Relaxed surfaces of SiFeMg5O8 (Immm)

Miller indices refer to the conventional cell with roughly a = 5.9 Å, b = 5.9 Å, c = 8.3 Å. A slab's termination, or an adsorbate's site, needn't be the most stable one. Unless it was free, the lattice is the bulk crystal's, which may come from another functional.

A (001) slab (6 Fe, 30 Mg, 48 O and 6 Si atoms), relaxed in r2SCAN with the first 30 atoms held:
90
Lattice="8.3357 0 0 0.0425 8.3344 0 0 0 25.0715" pbc="T T F"
O 4.168 0 11.353
O 0.021 4.167 11.353
Mg 2.084 0 11.622
Mg 6.252 0 11.622
Mg 0.011 2.084 11.622
O 2.095 2.084 11.562
Mg 4.178 2.084 11.622
Mg 2.105 4.167 11.622
Mg 6.273 4.167 11.622
Mg 0.032 6.251 11.622
Mg 4.2 6.251 11.622
O 6.284 6.251 11.562
O 6.262 2.084 11.682
O 2.116 6.251 11.682
O 0 0 11.891
O 4.189 4.167 11.891
Si 0 0 13.719
O 6.527 0.01 13.719
O 8.334 1.808 13.719
Fe 2.095 2.084 13.719
Mg 6.262 2.084 13.719
O 4.191 2.359 13.719
O 2.381 4.177 13.719
Si 4.189 4.167 13.719
O 5.998 4.157 13.719
O 4.188 5.975 13.719
Mg 2.116 6.251 13.719
Fe 6.284 6.251 13.719
O 0.044 6.526 13.719
O 1.851 8.324 13.719
O 0 0 7.24
O 4.189 4.167 7.24
O 6.262 2.084 7.342
O 2.116 6.251 7.342
O 2.095 2.084 7.441
O 6.284 6.251 7.441
Mg 6.324 0.007 7.488
Mg 8.339 2.011 7.488
Mg 4.186 2.156 7.488
Mg 2.177 4.174 7.488
Mg 6.201 4.16 7.488
Mg 4.192 6.178 7.488
Mg 0.039 6.323 7.488
Mg 2.054 8.327 7.488
O 4.168 0 7.659
O 0.021 4.167 7.659
O 2.365 0.01 9.531
Si 4.168 0 9.522
O 4.165 1.801 9.531
Mg 2.095 2.084 9.513
Fe 6.262 2.084 9.516
O 0.024 2.366 9.531
Si 0.021 4.167 9.522
O 1.824 4.157 9.531
O 6.555 4.177 9.531
O 8.355 5.969 9.531
Fe 2.116 6.251 9.516
Mg 6.284 6.251 9.513
O 4.213 6.533 9.531
O 6.013 8.324 9.531
O 0 0 15.549
O 4.189 4.167 15.549
Mg 2.067 -0.001 15.812
Mg 6.268 0.001 15.812
Mg 4.18 2.1 15.812
O 6.262 2.084 15.776
Mg 8.345 2.067 15.812
Mg 2.122 4.168 15.812
Mg 6.257 4.166 15.812
Mg 4.199 6.234 15.812
Mg 0.033 6.267 15.812
O 2.116 6.251 15.776
O 4.168 0 15.942
O 2.095 2.084 15.886
O 0.021 4.167 15.942
O 6.284 6.251 15.886
Si 4.168 0 17.674
Si 0.021 4.167 17.674
O 2.431 0.008 17.909
O 4.171 1.737 17.908
O 0.018 2.43 17.908
O 1.758 4.159 17.909
O 6.62 4.175 17.909
O 8.36 5.904 17.908
O 4.207 6.598 17.908
O 5.947 8.326 17.909
Mg 2.095 2.084 17.967
Fe 6.262 2.084 17.998
Fe 2.116 6.251 17.998
Mg 6.284 6.251 17.967

A (100) slab (8 Fe, 40 Mg, 64 O and 8 Si atoms, net moment 3 μB), relaxed in r2SCAN:
120
Lattice="8.3859 0 0 0 11.7575 0 0 0 26.1376" pbc="T T F"
Mg 2.14 1.697 7.346
Mg 2.209 4.512 7.321
O 4.148 4.563 7.321
Mg 2.231 10.378 7.313
O 4.16 10.437 7.317
Mg 2.114 7.557 7.365
O 4.03 1.964 7.545
O 4.013 7.84 7.552
Si 4.613 3.313 8.296
Si 4.611 9.186 8.297
O 1.822 0.129 8.492
Mg 4.531 0.287 8.453
Mg 4.536 6.165 8.455
O 1.725 8.982 8.547
O 1.737 3.097 8.553
O 1.85 6.001 8.551
Fe 8.242 0.033 8.721
O 6.14 3.027 8.73
Fe 8.261 5.921 8.694
O 6.137 8.902 8.732
O 6.413 0.053 8.801
O 6.433 5.935 8.788
O 4.118 4.093 9.786
O 4.108 9.968 9.783
Mg 2.063 1.504 10.096
Mg 6.336 1.538 10.107
Mg 2.051 4.41 10.082
Mg 6.34 4.453 10.132
Mg 2.072 7.372 10.115
Mg 6.345 7.415 10.104
Mg 2.045 10.282 10.08
Mg 6.328 10.33 10.138
O 4.168 1.368 10.207
O 4.179 7.245 10.212
O 0.006 1.316 10.409
O 0.003 4.615 10.405
O 0.009 7.195 10.409
O 8.384 10.492 10.406
Fe 4.198 2.787 11.453
Fe 4.2 8.665 11.456
O 1.821 0 11.596
O 2.11 2.947 11.569
Mg 0.01 2.962 11.631
O 6.29 2.957 11.613
Si 0.003 5.888 11.649
O 1.823 5.88 11.606
Mg 0.009 8.84 11.633
O 2.109 8.825 11.571
O 6.29 8.837 11.612
Si 0.002 0.01 11.651
O 6.588 0.011 11.672
O 6.588 5.889 11.668
O 0.023 1.303 12.927
O 0.02 7.182 12.927
Mg 2.113 4.406 13.049
O 0.019 4.609 12.957
Mg 2.113 10.286 13.05
O 0.02 10.488 12.956
Mg 2.112 1.463 13.054
Mg 6.305 1.475 13.083
Mg 6.306 4.409 13.088
Mg 2.109 7.343 13.061
Mg 6.302 7.352 13.077
Mg 6.306 10.288 13.089
O 4.216 1.634 13.211
O 4.213 4.207 13.181
O 4.213 7.513 13.211
O 4.212 10.086 13.181
O 2.395 2.926 14.466
Si 4.195 2.928 14.487
O 6.014 2.937 14.542
O 2.097 5.858 14.526
Mg 4.202 5.855 14.505
O 2.396 8.806 14.47
Si 4.196 8.807 14.489
O 6.016 8.815 14.531
O 2.097 11.737 14.525
Mg 4.203 11.733 14.506
O 6.302 5.87 14.566
O 6.303 11.748 14.569
Fe 0.005 0.15 14.684
Fe 0.007 6.03 14.681
O 4.199 1.621 15.729
O 4.191 4.203 15.732
O 4.202 7.5 15.728
O 4.196 10.08 15.733
O 8.361 1.569 15.931
O 8.372 7.449 15.926
Mg 2.143 1.4 16.031
Mg 6.256 1.433 16.042
Mg 2.135 4.365 16
Mg 2.152 7.28 16.034
Mg 6.265 7.323 16.023
Mg 2.147 10.242 16.006
Mg 6.238 4.413 16.057
Mg 6.244 10.284 16.055
O 8.301 4.727 16.354
O 8.311 10.601 16.351
O 2.22 2.884 17.337
O 2.24 8.76 17.349
Fe 4.049 2.904 17.417
O 1.944 5.793 17.406
Fe 4.068 8.774 17.444
O 1.947 11.668 17.407
O 6.015 2.808 17.646
O 5.918 5.712 17.591
O 6.043 8.694 17.586
O 5.93 11.598 17.584
Mg 0.338 2.651 17.685
Mg 0.343 8.53 17.682
Si 0.418 5.509 17.84
Si 0.42 11.382 17.841
O 8.223 0.973 18.593
O 8.206 6.855 18.586
Mg 6.333 1.24 18.791
Mg 6.423 4.317 18.825
O 8.353 4.257 18.82
Mg 6.307 7.137 18.772
O 8.341 10.132 18.817
Mg 6.402 10.183 18.816

A (100) slab (8 Fe, 40 Mg, 64 O and 8 Si atoms), relaxed in r2SCAN:
120
Lattice="8.3859 0 0 0 11.7575 0 0 0 26.1376" pbc="T T F"
Mg 2.187 4.533 7.32
O 4.131 4.553 7.328
Mg 2.186 10.411 7.32
O 4.13 10.432 7.328
Mg 2.093 1.649 7.374
Mg 2.093 7.528 7.375
O 3.998 1.949 7.557
O 3.998 7.828 7.556
Si 4.592 3.298 8.295
Si 4.592 9.177 8.294
Mg 4.537 0.28 8.446
Mg 4.537 6.158 8.446
O 1.725 3.1 8.539
O 1.725 8.978 8.54
O 1.876 0.111 8.612
O 1.876 5.989 8.612
Fe 8.275 0.039 8.679
O 6.124 3.018 8.721
Fe 8.275 5.918 8.679
O 6.124 8.897 8.721
O 6.442 0.053 8.779
O 6.442 5.931 8.778
O 4.114 4.075 9.799
O 4.114 9.954 9.799
Mg 2.075 1.49 10.121
Mg 6.352 1.534 10.093
Mg 2.049 4.41 10.075
Mg 6.346 4.448 10.118
Mg 2.075 7.368 10.122
Mg 6.352 7.412 10.092
Mg 2.049 10.289 10.076
Mg 6.346 10.327 10.117
O 4.191 1.362 10.223
O 4.191 7.241 10.223
O 0.01 1.315 10.413
O 0.003 4.612 10.407
O 0.01 7.193 10.413
O 0.003 10.49 10.407
Fe 4.205 2.787 11.449
Fe 4.205 8.666 11.449
Si 0.004 0.006 11.649
O 1.821 0 11.617
O 2.12 2.944 11.573
Mg 0.013 2.961 11.631
O 6.285 2.957 11.604
Si 0.004 5.885 11.649
O 1.821 5.879 11.617
Mg 0.012 8.839 11.631
O 2.12 8.823 11.574
O 6.285 8.835 11.604
O 6.59 0.008 11.665
O 6.59 5.886 11.665
O 0.019 1.299 12.934
O 0.018 7.178 12.933
O 0.018 4.604 12.959
O 0.018 10.483 12.959
Mg 2.109 1.465 13.066
Mg 6.302 1.472 13.071
Mg 2.113 4.407 13.054
Mg 6.306 4.409 13.083
Mg 2.109 7.344 13.066
Mg 6.302 7.351 13.071
Mg 2.113 10.286 13.054
Mg 6.306 10.288 13.084
O 4.212 1.638 13.204
O 4.211 4.212 13.179
O 4.211 7.517 13.204
O 4.211 10.09 13.179
O 2.397 2.93 14.472
Si 4.197 2.931 14.488
O 6.014 2.937 14.52
O 2.092 5.86 14.534
Mg 4.205 5.856 14.506
O 2.397 8.808 14.473
Si 4.197 8.81 14.488
O 6.014 8.816 14.52
O 2.092 11.738 14.534
Mg 4.206 11.734 14.506
O 6.313 5.872 14.564
O 6.313 11.751 14.564
Fe 0.012 0.15 14.688
Fe 0.012 6.028 14.689
O 4.203 1.623 15.725
O 4.196 4.204 15.731
O 4.203 7.502 15.725
O 4.196 10.083 15.731
O 8.384 1.575 15.914
O 8.384 7.454 15.914
Mg 2.159 1.404 16.045
Mg 6.268 1.448 16.016
Mg 2.153 4.367 16.02
Mg 2.159 7.282 16.045
Mg 6.268 7.326 16.016
Mg 2.153 10.246 16.02
Mg 6.242 4.406 16.062
Mg 6.242 10.285 16.062
O 8.307 4.741 16.339
O 8.307 10.62 16.339
O 2.249 2.885 17.359
O 1.931 5.797 17.417
O 2.249 8.763 17.359
O 1.931 11.676 17.417
O 6.068 2.826 17.526
Fe 4.082 2.898 17.458
O 6.069 8.705 17.526
Fe 4.082 8.777 17.458
O 5.918 5.716 17.598
O 5.918 11.595 17.598
Mg 0.344 2.658 17.691
Mg 0.344 8.536 17.692
Si 0.399 5.518 17.843
Si 0.399 11.396 17.843
O 8.191 0.988 18.581
O 8.191 6.867 18.581
Mg 6.286 1.288 18.764
Mg 6.379 4.283 18.817
O 8.323 4.263 18.809
Mg 6.286 7.167 18.763
O 8.324 10.142 18.809
Mg 6.38 10.162 18.818

A (110) slab (4 Fe, 20 Mg, 32 O and 4 Si atoms), relaxed in r2SCAN with the first 23 atoms held:
60
Lattice="5.912 0 0 -0.0355 5.9119 0 0 0 29.1905" pbc="T T F"
O 1.678 1.688 11.347
O 2.952 2.97 13.145
O 2.936 0.065 13.421
Mg 1.492 1.501 13.421
Mg 4.448 1.501 13.421
O 0.048 2.936 13.421
Mg 1.474 4.457 13.421
Fe 4.43 4.457 13.421
O 0.031 0.031 13.696
Si 0.03 0.03 15.504
Mg 2.986 0.03 15.504
O 1.305 1.313 15.494
O 4.646 1.318 15.504
Mg 0.012 2.986 15.504
O 1.291 4.654 15.504
O 4.632 4.659 15.514
O 0.029 0.029 17.312
Fe 1.507 1.516 17.588
Mg 4.463 1.516 17.588
O 5.889 3.036 17.588
Mg 1.489 4.472 17.588
Mg 4.445 4.472 17.588
O 3.001 5.907 17.588
Mg 5.894 2.964 7.139
O 4.645 4.673 7.147
Mg 2.928 5.911 7.139
O 1.224 1.232 7.154
O 4.672 1.237 7.178
O 1.209 4.679 7.178
Si 5.866 5.901 7.392
O 5.862 5.898 9.12
Fe 1.502 1.511 9.228
O 5.861 3.003 9.249
O 2.968 5.879 9.249
Mg 4.428 1.492 9.267
Mg 1.465 4.437 9.267
Mg 4.401 4.428 9.254
O 2.961 2.978 9.528
Mg 2.97 0.016 11.336
O 4.245 1.685 11.34
Mg -0.002 2.97 11.336
Si 2.953 2.971 11.346
O 1.66 4.255 11.34
O 4.226 4.251 11.33
O 2.978 2.996 17.864
Mg 3.017 0.039 19.663
O 1.71 1.721 19.691
O 4.281 1.714 19.669
Mg 0.021 3.017 19.663
Si 2.986 3.004 19.69
O 1.689 4.291 19.669
O 4.242 4.268 19.667
O 2.97 2.988 21.528
O 3.04 0.056 21.748
Mg 1.495 1.504 21.716
Mg 4.531 1.517 21.709
O 0.038 3.04 21.748
Mg 1.49 4.54 21.709
Fe 4.564 4.591 21.785
O 0.098 0.098 22.048

A (121) slab (10 Fe, 50 Mg, 80 O and 10 Si atoms, net moment 0.9 μB), relaxed in r2SCAN with the first 52 atoms held:
150
Lattice="10.2357 0 0 3.3685 11.3331 0 0 0 26.8756" pbc="T T F"
O 9.487 1.575 11.474
O 5.126 4.588 11.536
O 10.448 4.774 11.481
O 11.171 7.241 11.474
O 6.81 10.254 11.536
O 12.133 10.441 11.481
O 4.38 1.779 11.8
O 6.065 7.445 11.8
Fe 2.558 0.78 12.182
Mg 7.676 0.78 12.182
Mg 3.4 3.613 12.182
Fe 4.242 6.446 12.182
Mg 9.36 6.446 12.182
Mg 5.085 9.28 12.182
O 2.42 5.447 12.564
O 4.104 11.114 12.564
O 1.675 2.638 12.828
O 3.359 8.305 12.828
O 6.588 2.452 12.883
O 7.549 5.651 12.891
O 8.272 8.118 12.883
O 9.233 11.318 12.891
Si 5.116 1.56 13.438
Mg 10.234 1.56 13.438
Mg 5.958 4.393 13.438
Mg 11.076 4.393 13.438
Si 6.801 7.226 13.438
Mg 11.918 7.226 13.438
Mg 7.643 10.059 13.438
Mg 12.761 10.059 13.438
O 8.558 0.481 14.047
O 3.645 0.667 13.992
O 4.368 3.134 13.985
O 10.242 6.147 14.047
O 5.329 6.334 13.992
O 6.052 8.801 13.985
O 9.497 3.338 14.311
O 11.181 9.005 14.311
Mg 2.557 2.339 14.693
Fe 7.674 2.339 14.693
Mg 8.517 5.173 14.693
Mg 4.241 8.006 14.693
Fe 9.359 8.006 14.693
Mg 10.201 10.839 14.693
O 5.852 1.34 15.075
O 7.536 7.007 15.075
O 6.791 4.198 15.339
O 8.475 9.864 15.339
O 0.745 1.544 15.402
O 1.468 4.011 15.394
O 2.43 7.211 15.402
O 3.153 9.678 15.394
O 0.915 2.786 7.034
Mg 9.312 3.333 7.318
Mg 4.854 6.268 7.29
O 3.991 8.02 7.549
Fe 5.645 8.896 7.522
O 8.183 4.936 7.843
O 3.296 5.267 7.828
O 4.952 10.724 7.838
O 7.546 2.551 7.93
O 9.142 8.29 7.953
O 9.944 10.732 7.998
Mg 0.901 1.201 8.194
Mg 1.711 4.148 8.241
Mg 7.725 6.93 8.223
Mg 5.941 1.27 8.404
Mg 2.53 6.987 8.471
Mg 3.349 9.74 8.481
Si 6.889 4.02 8.614
Si 8.661 9.767 8.609
O 6.036 5.586 8.825
O 5.398 3.185 8.942
O 7.013 8.945 8.913
O 7.816 11.284 8.992
O 11.985 8.724 9.127
O 10.058 3.178 9.241
O 9.505 0.246 9.25
O 11.177 5.913 9.266
Fe 11.094 10.537 9.543
Mg 4.2 4.756 9.555
Mg 10.248 7.756 9.584
Mg 5.973 10.668 9.59
Mg 8.518 2.025 9.741
Fe 9.361 4.919 9.716
O 7.525 3.902 10.193
O 9.267 9.508 10.215
O 1.478 0.931 10.343
O 6.82 1.056 10.346
O 8.46 6.683 10.277
O 2.421 4.076 10.354
O 3.172 6.547 10.41
O 4.123 9.786 10.414
Si 0.01 0.005 10.913
Mg 5.944 2.809 10.942
Mg 11.076 2.841 10.91
Si 1.685 5.667 10.917
Mg 6.765 5.679 10.923
Mg 7.628 8.484 10.906
Mg 8.516 11.315 10.945
Mg 12.759 8.509 10.961
Mg 9.395 0.249 15.937
Mg 4.323 0.284 15.942
Si 10.25 3.125 15.918
Mg 5.923 5.966 15.893
Mg 11.08 5.964 15.933
Mg 6.811 8.78 15.921
Mg 5.185 3.05 16.016
Si 11.886 8.801 15.971
O 8.813 2.193 16.488
O 9.475 4.657 16.492
O 10.433 7.877 16.493
O 11.175 10.378 16.494
O 3.435 2.128 16.587
O 5.139 7.697 16.564
O 5.964 10.594 16.702
O 4.468 4.913 16.861
Mg 1.742 1.107 17.133
Mg 7.648 3.743 17.201
Fe 4.175 9.543 17.19
Fe 2.596 3.968 17.265
Mg 3.298 6.801 17.265
Mg 9.297 9.524 17.478
O 11.023 2.884 17.608
O 12.687 8.595 17.593
O 0.098 0.083 17.838
O 6.135 2.537 17.838
O 1.692 5.676 17.754
O 7.4 8.827 17.9
O 8.158 11.207 17.943
Si 6.703 10.391 18.249
O 6.521 5.367 18.337
Mg 4.319 1.827 18.447
Mg 9.512 1.842 18.362
Mg 10.35 4.621 18.39
Si 4.87 4.996 18.509
Mg 5.856 7.685 18.53
Mg 11.703 10.409 18.53
Mg 10.889 7.467 18.604
O 2.692 0.603 18.958
O 8.577 3.538 19.048
O 4.357 6.461 18.978
O 10.353 9.219 19.055
O 5.417 9.548 19.12
O 4.138 3.726 19.163
Mg 7.2 2.115 19.395
Fe 8.109 5.415 19.41
O 9.741 6.116 19.48
Mg 4.396 11.118 19.54
O 8.494 0.741 19.589
